Relaxed structures from a DFT study of As on Ga's site at the extrinsic stacking fault on (111) in GaAs (F-43m)

They can include metastable forms, forms that only their symmetry keeps from distorting, and reference structures, such as a clean host or a free molecule. Many lattices were held, and may come from another functional. Learned potentials proposed many of the starting structures, and made any amorphous part.

A periodic cell with the fault and a point defect at one site (85 As and 83 Ga atoms), relaxed in r2SCAN:
168
Lattice="12.0318 -6.9465 0 0 13.8931 0 0 0 22.9622" pbc="T T T"
As 10.021 -3.47 2.429
As 0 0.002 2.432
As 4.008 0.005 2.434
As 8.017 0.002 2.432
As 12.027 0.003 2.428
As 2.007 3.472 2.435
As 6.011 3.472 2.434
As 10.028 3.477 2.428
As 4.009 6.946 2.433
As 8.023 6.949 2.429
As 2.004 10.417 2.429
As 6.013 10.417 2.428
Ga 8.019 -4.63 3.249
Ga 12.027 -4.625 3.243
Ga 6.012 -1.162 3.242
Ga 10.023 -1.155 3.249
Ga 8.023 2.321 3.242
Ga 12.03 2.317 3.249
Ga 1.998 5.79 3.243
Ga 6.02 5.79 3.243
Ga 10.027 5.791 3.25
Ga 4.009 9.261 3.25
Ga 2.006 12.732 3.242
Ga 4.009 2.317 3.27
As 12.021 -4.624 5.695
As 6.014 -1.17 5.694
As 10.023 -1.157 5.705
As 4.009 2.315 5.733
As 8.029 2.322 5.694
As 12.03 2.315 5.704
As 1.994 5.794 5.696
As 6.025 5.793 5.696
As 10.028 5.79 5.706
As 4.009 9.26 5.706
As 8.019 9.262 5.704
As 2.005 12.724 5.695
Ga 10.024 -5.788 6.529
Ga 8.02 -2.317 6.529
Ga 12.028 -2.314 6.528
Ga 1.979 1.144 6.503
Ga 6.04 1.143 6.504
Ga 10.026 1.159 6.529
Ga 8.023 4.632 6.527
Ga 4.009 4.659 6.504
Ga 2.003 8.106 6.53
Ga 6.016 8.105 6.53
Ga -0.001 11.576 6.529
Ga 4.01 11.576 6.527
As 1.87 1.081 8.95
As 4.009 -2.316 8.999
As 8.033 -2.33 8.998
As 12.03 -2.316 8.999
As 6.147 1.08 8.95
As 10.044 1.153 8.998
As 8.019 4.631 8.999
As 12.017 4.617 8.998
As 4.008 4.783 8.951
As 1.998 8.123 8.998
As 6.019 8.122 8.999
As 10.006 8.099 8.998
Ga 8.02 -4.631 9.821
Ga 11.991 -4.628 9.827
Ga 6.031 -1.194 9.826
Ga 10.024 -1.158 9.82
As 4.009 2.314 9.793
Ga 8.058 2.319 9.826
Ga 12.031 2.316 9.821
Ga 1.98 5.82 9.827
Ga 6.036 5.819 9.827
Ga 10.025 5.789 9.82
Ga 4.009 9.261 9.821
Ga 1.987 12.7 9.826
As 8.02 -4.631 12.277
As 12.027 -4.633 12.279
As 6.019 -1.16 12.278
As 10.027 -1.159 12.275
As 8.023 2.313 12.278
As 12.03 2.316 12.277
As 2.004 5.793 12.279
As 6.014 5.793 12.279
As 10.023 5.788 12.276
As 4.009 9.264 12.276
As 2 12.734 12.278
As 4.008 2.315 12.377
Ga 10.022 -3.473 13.104
Ga 4.009 -0.024 13.118
Ga 8.024 -0.002 13.105
Ga 12.028 0.002 13.104
Ga 1.984 3.485 13.12
Ga 6.033 3.484 13.118
Ga 10.027 3.473 13.103
Ga 8.021 6.948 13.104
Ga 12.026 6.945 13.105
Ga 4.009 6.951 13.105
Ga 2.002 10.418 13.104
Ga 6.016 10.417 13.104
As 12.03 -6.945 15.575
As 6.014 -3.473 15.573
As 10.023 -3.472 15.574
As 4.009 -0.008 15.584
As 8.019 0.001 15.575
As 12.029 0.002 15.573
As 1.996 3.479 15.586
As 6.022 3.479 15.584
As 10.026 3.475 15.573
As 4.009 6.947 15.575
As 8.02 6.948 15.573
As 2.003 10.42 15.573
Ga 8.019 -4.629 16.393
Ga 12.025 -4.631 16.4
Ga 6.018 -1.161 16.399
Ga 10.025 -1.156 16.394
Ga 4.01 2.317 16.386
Ga 8.025 2.316 16.399
Ga 12.03 2.317 16.393
Ga 2.001 5.795 16.4
Ga 6.016 5.794 16.4
Ga 10.025 5.791 16.394
Ga 4.009 9.264 16.394
Ga 2.001 12.733 16.399
As 8.018 -4.63 18.848
As 10.025 -1.157 18.849
As 4.009 2.317 18.844
As 12.029 2.317 18.848
As 10.024 5.79 18.848
As 4.008 9.264 18.848
As 12.028 -4.631 18.852
As 6.015 -1.157 18.851
As 8.02 2.316 18.851
As 2.003 5.792 18.852
As 6.014 5.792 18.852
As 2.001 12.736 18.851
Ga 10.023 -5.787 19.666
Ga 4.008 -2.313 19.666
Ga 8.021 -2.315 19.666
Ga 12.03 -2.314 19.667
Ga 2.005 1.16 19.665
Ga 6.014 1.159 19.665
Ga 10.025 1.159 19.666
Ga 4.008 4.632 19.665
Ga 8.019 4.632 19.666
Ga 12.028 4.632 19.666
Ga 2.003 8.108 19.666
Ga 6.014 8.107 19.667
As 10.024 -5.787 22.121
As 4.008 -2.313 22.122
As 8.019 -2.314 22.12
As 2.004 1.16 22.121
As 6.013 1.159 22.121
As 10.024 1.16 22.121
As -0.001 4.632 22.122
As 4.009 4.632 22.121
As 8.018 4.632 22.122
As 12.03 4.633 22.121
As 2.003 8.105 22.121
As 6.014 8.105 22.121
Ga 12.03 -6.945 22.938
Ga 6.013 -3.473 22.936
Ga 10.024 -3.47 22.937
Ga 4.009 0.004 22.941
Ga 8.019 0.001 22.939
Ga 12.028 0.002 22.936
Ga 2.005 3.474 22.941
Ga 6.012 3.474 22.94
Ga 10.025 3.476 22.937
Ga 4.008 6.948 22.94
Ga 8.021 6.949 22.937
Ga 2.003 10.42 22.937

A periodic cell with the fault and a point defect at one site (85 As and 83 Ga atoms), relaxed in r2SCAN:
168
Lattice="12.0318 -6.9465 0 0 13.8931 0 0 0 22.9622" pbc="T T T"
As 10.018 -3.479 2.434
As 4.003 -0.005 2.436
As 8.012 -0.007 2.436
As 12.023 -0.002 2.436
As 1.997 3.469 2.436
As 6.011 3.47 2.43
As 10.018 3.469 2.431
As 4 6.942 2.436
As 8.013 6.941 2.431
As 12.022 6.941 2.433
As 1.996 10.416 2.433
As 6.01 10.413 2.436
Ga 4.005 2.312 3.248
Ga 12.023 -4.637 3.253
Ga 6.007 -1.165 3.255
Ga 10.02 -1.163 3.254
Ga 8.015 2.309 3.252
Ga 12.021 2.314 3.255
Ga 1.994 5.784 3.255
Ga 6.007 5.786 3.252
Ga 10.016 5.783 3.253
Ga 4.002 9.259 3.253
Ga 8.014 9.254 3.255
Ga 1.996 12.73 3.252
As 12.015 -4.641 5.709
As 6.002 -1.168 5.711
As 10.018 -1.166 5.71
As 4.001 2.31 5.702
As 8.011 2.307 5.706
As 12.017 2.312 5.709
As 1.989 5.783 5.711
As 6.003 5.785 5.706
As 10.009 5.779 5.706
As 3.999 9.259 5.71
As 8.01 9.251 5.709
As 1.987 12.726 5.709
Ga 8.013 -2.326 6.526
Ga 12.02 -2.329 6.54
Ga 6.006 1.15 6.526
Ga 10.016 1.149 6.538
Ga 1.994 1.152 6.518
Ga 3.998 4.627 6.526
Ga 8.005 4.622 6.537
Ga 12.011 4.626 6.542
Ga 1.992 8.103 6.526
Ga 6.003 8.1 6.538
Ga 10.012 8.089 6.542
Ga 3.993 11.575 6.54
As 8.011 -2.326 8.992
As 12.016 -2.339 9.019
As 6.004 1.145 8.994
As 2.007 1.159 8.99
As 10.019 1.152 9.008
As 3.993 4.627 8.993
As 8 4.619 8.998
As 11.971 4.631 9.008
As 1.991 8.101 8.992
As 6.007 8.101 9.008
As 9.996 8.052 9.009
As 3.982 11.575 9.019
Ga 12.005 -4.685 9.781
Ga 6.009 -1.168 9.809
Ga 10.011 -1.166 9.822
Ga 4.013 2.317 9.823
Ga 8.003 2.308 9.819
Ga 12.028 2.317 9.826
Ga 1.993 5.788 9.809
Ga 6 5.777 9.819
Ga 3.996 9.253 9.822
Ga 8.021 9.258 9.826
Ga 1.945 12.74 9.78
Ga 9.967 5.754 9.946
As 2.073 -1.192 12.263
As 6.091 -1.183 12.257
As 10.048 -1.187 12.278
As 4.01 2.314 12.273
As 8.02 2.308 12.267
As 11.981 2.325 12.278
As 0.005 2.39 12.263
As 6.011 5.79 12.267
As 2.022 5.865 12.258
As 10.215 5.897 12.347
As 8.005 9.212 12.278
As 3.997 9.293 12.278
Ga 9.981 3.585 13.025
Ga 8.097 6.85 13.025
Ga 9.966 -3.498 13.139
Ga 4.109 -0.027 13.073
Ga 8.059 0.002 13.098
Ga 12.026 0.015 13.099
Ga 6.018 3.473 13.08
Ga 2.032 3.571 13.073
Ga 4.033 6.977 13.097
Ga 1.955 10.378 13.139
Ga 6.027 10.406 13.099
As 1.13 0.651 13.597
As 10.008 3.442 15.517
As 7.987 6.944 15.517
As 10.019 -3.484 15.596
As 4.026 -0.01 15.554
As 8.019 -0.009 15.567
As 12.026 0 15.569
As 2.007 3.489 15.555
As 6.012 3.469 15.555
As 4.003 6.947 15.567
As 12.016 6.935 15.646
As 1.994 10.415 15.596
As 6.014 10.412 15.569
Ga 9.929 5.731 16.344
Ga 2.035 -1.164 16.429
Ga 6.02 -1.169 16.394
Ga 10.023 -1.157 16.394
Ga 0.011 2.342 16.429
Ga 4.009 2.313 16.371
Ga 8.014 2.308 16.38
Ga 12.008 2.315 16.391
Ga 1.999 5.795 16.394
Ga 6.008 5.783 16.38
Ga 8.01 9.238 16.391
Ga 4.012 9.256 16.393
As 6.02 -1.161 18.849
As 10.025 -1.161 18.849
As 4.009 2.312 18.833
As 8.018 2.314 18.838
As 12.022 2.31 18.845
As 2.006 5.79 18.849
As 6.015 5.784 18.838
As 10.035 5.792 18.813
As 4.009 9.259 18.849
As 8.013 9.254 18.846
As 2.014 -1.164 18.873
As 0.001 2.323 18.874
Ga 4.023 -2.324 19.677
Ga 8.022 -2.323 19.665
Ga 2.013 1.16 19.673
Ga 6.014 1.157 19.661
Ga 10.017 1.155 19.666
Ga 0.001 4.642 19.677
Ga 4.011 4.626 19.661
Ga 8.025 4.631 19.65
Ga 12.027 4.624 19.659
Ga 2.001 8.105 19.665
Ga 6.011 8.095 19.666
Ga 10.02 8.1 19.659
As 8.018 -2.322 22.121
As 12.028 -2.316 22.13
As 2.004 1.156 22.127
As 6.012 1.155 22.118
As 10.02 1.154 22.122
As 4.007 4.627 22.118
As 8.021 4.629 22.11
As 12.025 4.629 22.116
As 1.999 8.102 22.121
As 6.01 8.098 22.122
As 10.022 8.098 22.117
As 4.01 11.573 22.129
Ga 10.022 -3.479 22.94
Ga 4.01 -0.003 22.943
Ga 8.016 -0.005 22.941
Ga 12.026 0 22.944
Ga 2.003 3.472 22.944
Ga 6.015 3.471 22.935
Ga 10.021 3.47 22.938
Ga 4.004 6.943 22.941
Ga 8.017 6.942 22.938
Ga 12.028 6.943 22.938
Ga 1.999 10.417 22.939
Ga 6.014 10.413 22.943

A periodic cell with the fault and a point defect at one site (85 As and 83 Ga atoms), relaxed in r2SCAN:
168
Lattice="12.0318 -6.9465 0 0 13.8931 0 0 0 22.9622" pbc="T T T"
As 10.027 -3.477 2.434
As 4.01 -0.003 2.435
As 8.021 -0.003 2.424
As 2.005 3.469 2.434
As 6.012 3.469 2.436
As 10.027 3.47 2.434
As 0 6.946 2.436
As 4.01 6.944 2.424
As 8.021 6.943 2.434
As 2.005 10.416 2.435
As 6.019 10.415 2.436
As 0 13.889 2.432
Ga 6.019 -1.16 3.245
Ga 10.024 -1.16 3.245
Ga 8.021 2.309 3.245
Ga 2.008 5.787 3.245
Ga 6.013 5.787 3.245
Ga 4.011 9.256 3.246
Ga 0 2.311 3.251
Ga 4.009 2.311 3.254
Ga 10.027 5.785 3.252
Ga 0 9.26 3.254
Ga 8.023 9.258 3.253
Ga 2.005 12.732 3.251
As 6.021 -1.162 5.698
As 10.023 -1.158 5.698
As 0 2.313 5.706
As 4.01 2.31 5.707
As 8.019 2.305 5.698
As 2.009 5.788 5.698
As 6.01 5.785 5.698
As 10.024 5.783 5.707
As 0 9.258 5.707
As 4.012 9.252 5.698
As 8.022 9.257 5.707
As 2.007 12.73 5.706
Ga 8.023 -2.32 6.528
Ga 2.006 1.153 6.529
Ga 6.015 1.151 6.528
Ga 10.025 1.155 6.528
Ga 0 4.638 6.514
Ga 4.009 4.627 6.528
Ga 8.011 4.62 6.514
Ga 2.006 8.101 6.528
Ga 6.017 8.098 6.527
Ga 10.026 8.1 6.528
Ga 0 11.573 6.529
Ga 4.02 11.567 6.514
As 8.023 -2.32 8.998
As 2.007 1.155 8.999
As 6.015 1.15 8.998
As 10.025 1.154 8.998
As -0.001 4.642 8.979
As 4.008 4.627 8.998
As 8.007 4.618 8.978
As 2.007 8.101 8.998
As 6.016 8.096 8.998
As 10.024 8.1 8.999
As -0.001 11.57 8.999
As 4.024 11.565 8.979
Ga 12.031 -4.618 9.788
Ga 6.017 -1.164 9.819
Ga 10.025 -1.161 9.819
Ga 4.013 2.312 9.82
Ga 8.019 2.309 9.819
Ga 2.004 5.786 9.819
Ga 6.014 5.782 9.819
Ga 10.01 5.775 9.787
Ga -0.001 9.254 9.821
Ga 4.012 9.256 9.819
Ga 8.018 9.258 9.82
Ga 2.02 12.722 9.787
As 0 2.435 12.229
As 9.918 5.722 12.228
As 2.113 12.669 12.229
As 6.031 -1.169 12.273
As 10.023 -1.146 12.272
As 4.01 2.311 12.275
As 8.009 2.3 12.273
As 2.008 5.8 12.272
As 6 5.779 12.272
As 4.023 9.247 12.272
As 0 9.258 12.275
As 8.022 9.256 12.275
Ga 10.009 -3.451 13.104
Ga 4.043 -0.003 13.105
Ga 8.021 -0.005 13.099
Ga 10.011 3.44 13.104
Ga 2.022 3.496 13.104
Ga 6.015 3.468 13.1
Ga 0 6.943 13.1
Ga 4.01 6.943 13.1
Ga 7.989 6.942 13.104
Ga 2.02 10.387 13.105
Ga 6.017 10.414 13.1
As 0.001 13.888 13.111
As 10.027 -3.474 15.572
As 4.013 -0.004 15.572
As 8.022 -0.003 15.571
As 2.005 3.472 15.572
As 6.016 3.469 15.57
As 10.025 3.469 15.572
As 0.001 6.943 15.57
As 4.011 6.943 15.572
As 8.02 6.941 15.572
As 2.008 10.416 15.573
As 6.017 10.416 15.57
As 0.001 13.89 15.75
Ga 6.019 -1.162 16.393
Ga 10.027 -1.158 16.394
Ga 0.001 2.338 16.425
Ga 4.012 2.313 16.392
Ga 8.02 2.311 16.394
Ga 2.006 5.788 16.394
Ga 6.014 5.784 16.394
Ga 10.006 5.773 16.424
Ga 0.001 9.258 16.392
Ga 4.014 9.257 16.394
Ga 8.021 9.258 16.391
Ga 2.029 12.719 16.425
As 6.018 -1.163 18.848
As 10.028 -1.157 18.849
As 4.01 2.313 18.846
As 8.018 2.313 18.849
As 2.004 5.79 18.849
As 6.014 5.784 18.849
As 0 9.261 18.846
As 4.014 9.26 18.849
As 8.022 9.26 18.845
As 0 2.331 18.872
As 10.012 5.778 18.871
As 2.02 12.725 18.872
Ga 4.022 -2.324 19.684
Ga 8.025 -2.318 19.664
Ga 2.006 1.157 19.667
Ga 6.015 1.153 19.664
Ga 10.025 1.158 19.664
Ga 0.001 4.642 19.684
Ga 4.008 4.629 19.663
Ga 8.01 4.622 19.683
Ga 2.007 8.105 19.664
Ga 6.018 8.1 19.664
Ga 10.026 8.103 19.667
Ga 0 11.575 19.667
As 8.023 -2.319 22.119
As 2.006 1.156 22.123
As 6.014 1.155 22.119
As 10.027 1.157 22.119
As 0 4.635 22.135
As 4.009 4.628 22.119
As 8.015 4.626 22.135
As 2.005 8.104 22.119
As 6.017 8.102 22.119
As 10.026 8.102 22.122
As 0 11.574 22.123
As 4.016 11.572 22.135
Ga 6.022 -3.478 22.944
Ga 10.026 -3.475 22.941
Ga 4.011 -0.002 22.942
Ga 8.021 -0.002 22.933
Ga 2.006 3.471 22.942
Ga 6.011 3.468 22.944
Ga 10.026 3.471 22.942
Ga 4.011 6.945 22.933
Ga 8.021 6.945 22.942
Ga 0 6.95 22.944
Ga 2.006 10.418 22.942
Ga 0 13.891 22.939

A periodic cell with the fault and a point defect at one site (85 As and 83 Ga atoms), relaxed in r2SCAN:
168
Lattice="12.0318 -6.9465 0 0 13.8931 0 0 0 22.9622" pbc="T T T"
As 10.017 -3.47 2.412
As 4.017 -0.006 2.43
As 8.023 -0.003 2.431
As 2.009 3.472 2.43
As 6.033 3.478 2.409
As 10.031 3.47 2.431
As 0.002 6.941 2.43
As 4.014 6.941 2.43
As 8.025 6.944 2.43
As 2.008 10.4 2.41
As 6.017 10.416 2.43
As 0 13.887 2.43
Ga 12.021 -4.627 3.217
Ga 10.028 -1.161 3.248
Ga 4.03 2.321 3.215
Ga 8.026 2.313 3.248
Ga 6.021 5.786 3.248
Ga 0.003 9.257 3.248
Ga 4.014 9.256 3.247
Ga 8.023 9.26 3.248
Ga 2.009 12.714 3.216
Ga 6.022 -1.163 3.251
Ga 2.008 5.788 3.251
Ga 10.027 5.784 3.251
As 11.928 -4.572 5.661
As 6.018 -1.161 5.707
As 10.018 -1.15 5.704
As 8.04 2.317 5.704
As 4.123 2.376 5.658
As 2.009 5.785 5.708
As 6.032 5.796 5.704
As 10.031 5.786 5.707
As 0 9.243 5.704
As 4.018 9.243 5.703
As 8.009 9.264 5.704
As 2.008 12.607 5.659
Ga 8.025 -2.318 6.532
Ga 12.021 -2.29 6.538
As 2.01 1.154 6.541
Ga 6.05 1.154 6.536
Ga 10.03 1.154 6.532
Ga 8.026 4.628 6.533
Ga 12.018 4.601 6.537
Ga 4.029 4.656 6.536
Ga 2.009 8.101 6.533
Ga 6.019 8.101 6.532
Ga 9.998 8.099 6.537
Ga 4.031 11.547 6.536
As 10.027 -5.789 9.005
As 8.024 -2.317 9.002
As 6.02 1.157 9.003
As 10.029 1.156 9.004
As 0.001 4.631 9.005
As 4.015 4.631 9.004
As 8.023 4.63 9.003
As 2.007 8.103 9.003
As 6.018 8.103 9.004
As 0.003 11.574 9.005
As 4.014 11.574 9.003
As 2.008 1.156 9.178
Ga 8.021 -4.632 9.825
Ga 6.019 -1.16 9.824
Ga 10.026 -1.158 9.826
Ga 8.025 2.315 9.826
Ga 2.008 5.788 9.825
Ga 6.02 5.789 9.826
Ga 10.028 5.786 9.825
Ga 0.001 9.258 9.826
Ga 4.013 9.258 9.826
Ga 12.012 -4.62 9.855
Ga 4.035 2.327 9.854
Ga 2.008 12.708 9.854
As 8.022 -4.629 12.278
As 12.02 -4.623 12.3
As 6.018 -1.157 12.277
As 10.026 -1.158 12.279
As 4.027 2.324 12.299
As 8.025 2.318 12.279
As 2.008 5.789 12.277
As 6.021 5.789 12.279
As 10.029 5.789 12.277
As 0.003 9.26 12.279
As 4.011 9.26 12.279
As 2.008 12.719 12.299
Ga 6.016 -3.474 13.1
Ga 10.018 -3.468 13.119
Ga 0.002 0 13.102
Ga 4.013 0 13.101
Ga 8.023 0.003 13.1
Ga 2.008 3.473 13.102
Ga 6.028 3.479 13.119
Ga 10.031 3.472 13.101
Ga 0 6.945 13.1
Ga 4.015 6.945 13.1
Ga 8.024 6.949 13.1
Ga 2.007 10.408 13.119
As 6.017 -3.473 15.569
As 10.024 -3.47 15.584
As 0.004 0.001 15.57
As 4.013 0 15.57
As 8.023 0.002 15.57
As 2.009 3.473 15.57
As 6.024 3.476 15.584
As 10.031 3.473 15.57
As 0.002 6.945 15.569
As 4.015 6.945 15.57
As 8.025 6.948 15.57
As 2.008 10.414 15.584
Ga 8.02 -4.631 16.395
Ga 2.008 -1.158 16.391
Ga 6.018 -1.157 16.387
Ga 10.028 -1.153 16.395
Ga 0.003 2.316 16.391
Ga 4.015 2.316 16.391
Ga 8.029 2.316 16.395
Ga 2.009 5.788 16.387
Ga 6.021 5.793 16.395
Ga 10.031 5.79 16.387
Ga 0.001 9.258 16.395
Ga 4.017 9.259 16.394
As 8.022 -4.633 18.848
As 2.008 -1.159 18.846
As 6.017 -1.158 18.839
As 10.03 -1.156 18.848
As 0.003 2.314 18.845
As 4.014 2.314 18.845
As 8.026 2.313 18.848
As 2.008 5.785 18.839
As 6.019 5.79 18.848
As 10.032 5.789 18.84
As 0.001 9.259 18.848
As 4.016 9.26 18.848
Ga 10.03 -5.79 19.66
Ga 4.014 -2.316 19.66
Ga 8.021 -2.314 19.656
Ga 2.009 1.157 19.663
Ga 6.019 1.155 19.66
Ga 10.029 1.157 19.668
Ga 0.004 4.63 19.66
Ga 4.013 4.63 19.66
Ga 8.029 4.632 19.656
Ga 2.009 8.099 19.656
Ga 6.019 8.103 19.668
Ga 0.003 11.576 19.66
As 10.029 -5.791 22.115
As 8.017 -2.314 22.109
As 2.008 1.155 22.12
As 6.019 1.155 22.115
As 10.029 1.155 22.123
As 0.002 4.627 22.115
As 4.014 4.628 22.115
As 8.032 4.633 22.109
As 2.008 8.092 22.109
As 6.018 8.101 22.122
As 0.003 11.574 22.115
As 4.013 11.574 22.115
Ga 6.017 -3.475 22.935
Ga 10.021 -3.471 22.922
Ga 4.015 -0.004 22.935
Ga 8.022 -0.002 22.936
Ga 2.008 3.471 22.935
Ga 6.028 3.476 22.92
Ga 10.031 3.472 22.937
Ga 0.003 6.942 22.935
Ga 4.013 6.941 22.936
Ga 8.026 6.945 22.936
Ga 2.008 10.406 22.921
Ga 0.002 13.89 22.934

A periodic cell with the fault and a point defect at one site (85 As and 83 Ga atoms), relaxed in r2SCAN:
168
Lattice="12.0318 -6.9465 0 0 13.8931 0 0 0 22.9622" pbc="T T T"
As 6.015 -3.474 2.434
As 10.026 -3.476 2.434
As 4.01 -0.003 2.435
As 8.024 -0.004 2.444
As 2.003 3.472 2.435
As 6.016 3.472 2.434
As 10.025 3.471 2.434
As 0 6.944 2.434
As 4.01 6.949 2.444
As 8.019 6.944 2.434
As 12.027 6.942 2.443
As 2.004 10.419 2.434
Ga 6.016 -1.159 3.254
Ga 10.03 -1.162 3.255
Ga -0.001 2.314 3.255
Ga 4.01 2.314 3.251
Ga 8.021 2.314 3.255
Ga 2.005 5.787 3.255
Ga 6.015 5.787 3.255
Ga 10.022 5.785 3.256
Ga 0 9.26 3.25
Ga 4.01 9.265 3.255
Ga 8.021 9.26 3.25
Ga 2.005 12.733 3.255
As 6.015 -1.16 5.709
As 10.028 -1.162 5.708
As -0.001 2.313 5.709
As 4.01 2.313 5.705
As 8.02 2.313 5.709
As 2.004 5.786 5.709
As 6.014 5.786 5.709
As 10.023 5.785 5.708
As -0.001 9.259 5.704
As 4.01 9.263 5.708
As 8.02 9.26 5.704
As 2.004 12.733 5.709
Ga 8.022 -2.318 6.528
Ga 2.006 1.157 6.532
Ga 6.014 1.156 6.532
Ga 10.027 1.155 6.528
Ga 0 4.628 6.534
Ga 4.009 4.627 6.533
Ga 8.019 4.628 6.534
Ga 12.029 4.628 6.528
Ga 2.005 8.104 6.528
Ga 6.015 8.103 6.528
Ga 10.024 8.101 6.528
Ga 4.01 11.577 6.534
As 8.024 -2.32 8.995
As 2.007 1.157 9.001
As 6.011 1.157 9.002
As 10.029 1.153 8.996
As 0 4.627 9.002
As 4.009 4.625 9.002
As 8.018 4.628 9.002
As 12.026 4.627 8.996
As 2.004 8.106 8.996
As 6.014 8.106 8.996
As 10.021 8.099 8.996
As 4.009 11.577 9.002
Ga 12.027 -4.639 9.813
Ga 6.02 -1.161 9.812
Ga 10.026 -1.162 9.821
Ga 4.008 2.312 9.838
Ga 8.023 2.308 9.812
Ga 12.03 2.313 9.82
Ga 2.006 5.791 9.813
Ga 6.011 5.792 9.812
Ga 10.023 5.785 9.821
Ga 4.008 9.261 9.821
Ga 8.019 9.259 9.82
Ga 1.997 12.732 9.812
As 12.021 -4.64 12.264
As 6.025 -1.165 12.263
As 10.028 -1.161 12.274
As 4.01 2.313 12.298
As 8.03 2.307 12.263
As 2.005 5.798 12.263
As 6.014 5.799 12.263
As 10.023 5.785 12.274
As -0.001 9.26 12.272
As 4.009 9.263 12.274
As 8.02 9.26 12.272
As 1.993 12.728 12.263
Ga 10.024 -3.477 13.097
Ga 4.009 -0.031 13.069
Ga 8.022 -0.004 13.095
Ga 12.03 -0.001 13.098
Ga 1.981 3.484 13.069
Ga 6.039 3.485 13.069
Ga 10.027 3.47 13.098
Ga 4.009 6.947 13.095
Ga 8.019 6.946 13.097
Ga 12.027 6.942 13.096
Ga 2.002 10.417 13.098
Ga 6.016 10.417 13.098
As 4.01 -0.155 15.517
As 1.876 3.546 15.518
As 6.146 3.548 15.516
As 10.007 -3.471 15.567
As 8.021 -0.002 15.566
As 12.018 0.011 15.566
As 10.043 3.475 15.566
As 4.01 6.946 15.566
As 12.031 6.944 15.567
As 8.033 6.958 15.566
As 1.998 10.399 15.567
As 6.021 10.4 15.567
Ga 11.994 -4.637 16.393
Ga 6.038 -1.19 16.393
Ga 10.027 -1.16 16.388
As 4.011 2.313 16.364
Ga 8.057 2.31 16.394
Ga 12.03 2.312 16.391
Ga 1.991 5.822 16.394
Ga 6.03 5.822 16.394
Ga 10.025 5.786 16.388
Ga 4.01 9.262 16.388
Ga 8.02 9.259 16.391
Ga 1.981 12.702 16.393
As 12.027 -4.632 18.848
As 6.016 -1.163 18.847
As 10.025 -1.159 18.845
As 8.024 2.315 18.848
As 2.002 5.79 18.848
As 6.019 5.79 18.848
As 10.028 5.788 18.845
As -0.001 9.26 18.849
As 4.01 9.259 18.845
As 8.021 9.26 18.849
As 2.004 12.73 18.848
As 4.01 2.314 18.955
Ga 8.023 -2.318 19.668
Ga 12.029 -2.316 19.666
Ga 1.985 1.144 19.683
Ga 6.035 1.144 19.684
Ga 10.029 1.155 19.669
Ga 8.025 4.632 19.666
Ga 12.029 4.627 19.668
Ga 4.01 4.654 19.684
Ga 2.005 8.106 19.668
Ga 6.016 8.105 19.668
Ga 10.023 8.102 19.668
Ga 4.01 11.573 19.666
As 8.022 -2.317 22.124
As 1.997 1.151 22.136
As 6.024 1.151 22.136
As 10.027 1.155 22.124
As -0.001 4.63 22.121
As 4.01 4.639 22.136
As 8.021 4.63 22.121
As 12.03 4.629 22.124
As 2.006 8.104 22.124
As 6.015 8.104 22.124
As 10.025 8.102 22.124
As 4.01 11.576 22.121
Ga 6.017 -3.474 22.94
Ga 10.027 -3.475 22.941
Ga 4.01 -0.003 22.942
Ga 2.004 3.472 22.942
Ga 6.017 3.473 22.941
Ga 10.026 3.471 22.941
Ga 0.001 6.946 22.94
Ga 8.02 6.945 22.941
Ga 2.005 10.42 22.941
Ga 8.028 -0.005 22.953
Ga 12.025 6.941 22.952
Ga 4.01 6.953 22.954
